Relaxed surfaces of ZnTeO4 (P2/c)

Miller indices refer to the conventional cell with roughly a = 4.8 Å, b = 5.8 Å, c = 5.1 Å, beta = 94.5°. A slab's termination, or an adsorbate's site, needn't be the most stable one. Unless it was free, the lattice is the bulk crystal's, which may come from another functional.

A (010) slab (16 O, 4 Te and 4 Zn atoms), relaxed in r2SCAN:
24
Lattice="4.7017 0 0 -0.365 5.0291 0 0 0 24.1822" pbc="T T F"
O 0.985 2.849 7.098
O 3.169 4.695 7.098
Zn -0.091 1.257 7.58
Te 2.077 3.772 8.266
O 1.279 0.292 8.688
O 3.24 2.223 8.688
O 1.131 2.819 9.839
O 3.024 4.724 9.839
Te 2.26 1.257 10.203
Zn -0.274 3.772 11.199
O 1.094 0.461 11.398
O 3.425 2.054 11.398
O 0.912 2.975 12.784
O 3.243 4.568 12.784
Zn -0.091 1.257 12.983
Te 2.077 3.772 13.98
O 1.313 0.305 14.343
O 3.206 2.21 14.343
O 1.096 2.806 15.494
O 3.058 4.737 15.494
Te 2.26 1.257 15.916
Zn -0.274 3.772 16.603
O 1.168 0.334 17.084
O 3.351 2.18 17.084

A (11-1) slab (32 O, 8 Te and 8 Zn atoms), relaxed in r2SCAN:
48
Lattice="6.6407 0 0 -3.0705 6.6873 0 0 0 25.6193" pbc="T T F"
O 4.597 3.328 7.184
O 0.625 3.393 7.258
O 2.774 1.244 7.561
Zn 0.897 1.505 8.015
O 5.609 0.847 8.116
Te -0.629 4.44 8.12
O -1.961 5.771 8.111
Te 4.157 2.014 8.479
Zn 2.75 5.498 8.67
O 0.72 5.476 8.933
O 2.853 3.429 9.271
O -1.125 3.246 9.541
O 1.08 1.495 10.147
O 3.757 1.348 10.31
O 2.862 6.068 10.616
Te 2.44 2.719 11.033
Zn 0.878 6.008 10.983
O -1.083 5.667 11.187
O 1.076 3.931 11.375
Te 0.655 0.207 11.568
Zn -0.884 3.567 11.606
O 3.792 3.524 12.006
O -0.701 1.528 12.284
O 1.989 1.418 12.46
O 1.081 6.269 13.16
O 3.771 6.159 13.335
O -0.721 4.163 13.614
Zn 3.955 4.12 14.013
Te 5.486 0.793 14.052
O 1.995 3.756 14.245
O 4.153 2.02 14.433
Zn 2.193 1.679 14.636
Te 0.631 4.968 14.586
O 0.209 1.619 15.003
O -0.687 6.339 15.309
O 1.99 6.191 15.472
O 4.195 4.441 16.079
O 0.218 4.258 16.349
O 2.351 2.211 16.687
Zn 0.32 2.189 16.949
Te -1.086 5.673 17.141
O 0.532 0.153 17.503
O 5.031 1.916 17.508
Te 3.699 3.247 17.5
Zn 2.174 6.182 17.605
O 0.296 6.443 18.059
O 2.445 4.294 18.361
O -1.526 4.359 18.435

A (100) slab (24 O, 6 Te and 6 Zn atoms), relaxed in r2SCAN:
36
Lattice="5.0423 0 0 0 5.6605 0 0 0 28.3281" pbc="T T F"
Zn 3.756 4.973 7.95
O 2.88 0.904 8.16
O 0.539 4.95 8.188
O 0.185 2.308 8.476
O 2.723 3.458 8.451
Te 3.623 1.95 9.476
Te 1.071 3.747 9.482
O 1.969 2.262 10.501
O 4.451 3.472 10.532
O 4.315 0.696 10.66
O 1.811 4.968 10.674
Zn 0.921 0.86 11.79
Zn 3.428 4.799 11.852
O 2.56 0.709 12.938
O 0.049 4.97 12.956
O 4.92 2.245 13.136
O 2.399 3.423 13.146
Te 3.273 1.904 14.162
Te 0.749 3.757 14.166
O 1.622 2.238 15.182
O 4.144 3.416 15.192
O 3.972 0.691 15.373
O 1.461 4.951 15.39
Zn 0.593 0.862 16.476
Zn 3.1 4.8 16.538
O 2.211 0.693 17.654
O 4.749 4.965 17.668
O 4.612 2.188 17.796
O 2.052 3.398 17.828
Te 2.95 1.913 18.847
Te 0.399 3.71 18.853
O 1.298 2.203 19.877
O 3.836 3.353 19.852
O 3.482 0.71 20.14
O 1.141 4.757 20.168
Zn 0.266 0.687 20.378
